Relaxed surfaces of LaBr2 (P-3m1)

Miller indices refer to the conventional cell with roughly a = 4.1 Å, c = 6.8 Å. A slab's termination, or an adsorbate's site, needn't be the most stable one. Unless it was free, the lattice is the bulk crystal's, which may come from another functional.

A (0001) slab (4 Br and 2 La atoms), relaxed in r2SCAN+D4:
6
Lattice="4.0904 0 0 -2.0452 3.5424 0 0 0 26.4179" pbc="T T F"
Br 2.045 1.181 7.805
La 0 0 9.721
Br 0 2.362 11.63
Br 2.045 1.181 14.788
La 0 0 16.697
Br 0 2.362 18.613

A (01-13) slab (16 Br and 8 La atoms), relaxed in r2SCAN+D4 with the first 10 atoms held:
24
Lattice="4.0904 0 0 -2.0452 12.7043 0 0 0 31.1261" pbc="T T F"
La 0 5.926 12.651
Br 2.045 3.893 13.6
Br 0 10.923 13.643
La 2.045 8.89 14.592
Br 0 6.856 15.542
Br 0 1.182 15.585
La 0 11.853 16.534
Br 2.045 4.145 17.526
Br 2.045 9.819 17.483
La 0 2.112 18.475
Br 2.045 1.793 7.764
Br 0 10.624 9.105
La 0 0.057 9.15
Br 0 4.953 9.796
La 2.045 2.846 10.685
Br 2.045 7.958 11.696
Br 0 0.967 11.936
Br 0 7.07 19.19
Br 2.045 0.08 19.43
La 2.045 5.192 20.441
Br 0 3.085 21.33
La 0 7.98 21.976
Br 2.045 10.118 22.021
Br 2.045 6.245 23.362

A (10-13) slab (16 Br and 8 La atoms), relaxed in r2SCAN+D4 with the first 12 atoms held:
24
Lattice="4.0904 0 0 2.0452 12.7043 0 0 0 33.7143" pbc="T T F"
Br 4.09 4.609 13.643
La 4.09 7.63 13.945
Br 4.09 10.651 14.247
Br 2.045 1.645 15.585
La 2.045 4.666 15.887
Br 2.045 7.688 16.189
Br 2.045 11.387 17.526
La 4.09 1.703 17.828
Br 4.09 4.724 18.13
Br 4.09 8.423 19.467
La 4.09 11.444 19.769
Br 2.045 1.761 20.071
Br 4.09 1.682 8.345
Br 4.09 10.351 9.703
La 2.045 0.566 10.156
Br 2.045 7.57 11.713
La 2.045 10.653 11.965
Br 4.09 1.008 12.321
Br 2.045 5.361 21.393
La 2.045 8.421 21.749
Br 2.045 11.504 22.001
La 4.09 5.804 23.558
Br 4.09 8.723 24.011
Br 2.045 4.688 25.369
